Relaxed structures from a DFT study of S on O's site in SiO2 (P3221)

They can include metastable forms, forms that only their symmetry keeps from distorting, and reference structures, such as a clean host or a free molecule. Many lattices were held, and may come from another functional. Learned potentials proposed many of the starting structures, and made any amorphous part.

A supercell with the defect (95 O, 1 S and 48 Si atoms, charge +1, net moment 1 μB), relaxed in HSE06:
144
Lattice="-12.2981 4.2602 0 -2.4596 -12.7805 0 7.3788 4.2602 10.8321" pbc="T T T"
Si -6.066 -10.54 0.004
Si -8.558 -6.27 0.008
Si -3.611 -6.261 0.015
Si -10.986 -2 0
Si -1.118 -1.989 0
Si -8.593 2.251 0.083
O -11.998 -6.04 0.634
O -7.093 -6.033 0.624
O -9.528 -1.766 0.65
O -4.588 -1.681 0.583
O -7.084 2.467 0.601
O -4.628 -10.283 0.674
O -2.16 -6.027 0.673
O -11.971 2.499 0.664
O -2.153 -2.468 1.14
O -7.03 -2.423 1.139
O -4.635 1.725 1.13
O -2.162 -11.026 1.16
O -9.551 -6.787 1.171
O -4.626 -6.752 1.166
O -11.986 -2.48 1.173
O -9.521 1.886 1.343
Si -3.607 -10.784 1.822
Si -11.008 -6.525 1.805
Si -6.088 -6.514 1.79
Si -1.141 -6.518 1.819
Si -8.489 -2.254 1.781
Si -3.618 -2.216 1.761
Si -6.086 1.987 1.779
Si -11.021 2.064 1.888
O -6.591 -7.897 2.44
O -8.923 -3.696 2.369
O -4.182 -3.598 2.367
O -6.619 0.617 2.436
O -11.558 -7.867 2.498
O -1.634 -7.899 2.486
O 0.772 -3.594 2.51
O -1.663 0.62 2.473
O -10.911 -5.359 2.924
O -6.04 -5.373 2.93
O -3.551 -1.128 2.948
O -6.008 3.119 2.924
O -3.509 -9.668 2.986
O -1.072 -5.402 2.99
O -8.459 -1.171 2.987
O 1.269 -1.066 3.035
Si -9.895 -4.27 3.51
Si -5.101 -4.218 3.537
Si -7.54 -8.523 3.583
Si -2.594 -8.514 3.625
Si -0.186 -4.23 3.63
Si -7.528 -0.004 3.613
Si -2.619 0.003 3.617
Si -10.028 4.29 3.661
O -10.761 -3.002 4.063
O -8.481 -7.374 4.209
O -3.547 -7.366 4.234
O -6.023 -3.086 4.212
O -3.558 1.148 4.246
O -1.129 -3.129 4.307
O -8.478 1.119 4.268
O 1.365 1.175 4.34
O -4.153 -4.842 4.685
O -1.675 -9.095 4.831
O -9.069 -4.873 4.751
O 0.769 -4.848 4.81
O -6.582 -0.605 4.776
O -1.709 -0.624 4.793
O -9.08 3.627 4.781
O -4.163 3.642 4.758
Si 1.516 -6.178 5.23
Si -3.677 -6.217 5.346
Si -8.557 -6.272 5.38
Si -6.046 -1.99 5.393
Si -8.551 2.248 5.421
Si -3.642 2.264 5.407
Si -1.179 -1.989 5.453
Si 1.265 2.289 5.491
O -7.117 -6.023 6.046
O -2.211 -5.928 6.013
O -4.588 -1.781 6.034
O -9.435 -1.685 6.04
O 0.287 -1.752 6.074
O -7.102 2.503 6.069
O -2.191 2.506 6.068
O 2.713 2.548 6.16
O -4.65 -6.699 6.533
O -7.116 6.002 6.519
O -7.025 -2.506 6.575
O -2.153 -2.493 6.635
O 2.74 -2.521 6.576
O -4.642 1.762 6.566
S 0.426 -7.359 6.709
O 0.252 1.821 6.651
Si -6.105 -6.507 7.202
Si -3.629 -2.272 7.237
Si 1.295 -2.257 7.227
Si -8.459 -2.246 7.231
Si -6.087 2.016 7.223
Si 3.773 1.978 7.247
Si -1.465 -6.474 7.304
Si -1.235 1.976 7.252
O -9.051 -3.62 7.827
O -1.734 0.563 7.837
O -2.117 -7.79 7.894
O -4.143 -3.665 7.865
O 0.77 -3.647 7.864
O -6.593 0.636 7.88
O 3.251 0.593 7.863
O -4.118 4.88 7.851
O -6.042 -5.393 8.365
O -1.096 -5.385 8.389
O 3.862 -5.402 8.395
O -3.609 -1.162 8.408
O 1.377 -1.153 8.399
O -6.003 3.141 8.377
O 3.926 3.072 8.425
O -1.245 3.031 8.48
Si 2.379 -8.529 9.034
Si -5.089 -4.276 9.023
Si -0.143 -4.241 9.046
Si -7.511 0.012 9.045
Si -2.652 -0.027 9.03
Si 2.32 -0.014 9.035
Si -5.049 4.266 9.02
Si -0.371 4.209 9.124
O 1.421 -7.386 9.654
O -6.014 -3.13 9.669
O -1.106 -3.136 9.683
O 3.838 -3.125 9.692
O -3.556 1.131 9.683
O 1.399 1.144 9.664
O -5.968 5.421 9.667
O -1.297 5.27 9.884
O 0.78 3.648 10.099
O -4.159 -4.931 10.169
O 0.786 -4.909 10.173
O -6.583 -0.621 10.199
O -1.707 -0.642 10.184
O 3.26 -0.622 10.193
O -4.122 3.638 10.181
O 5.796 3.676 10.186
Si -6.078 -2.011 10.831
Si 1.336 2.298 10.787
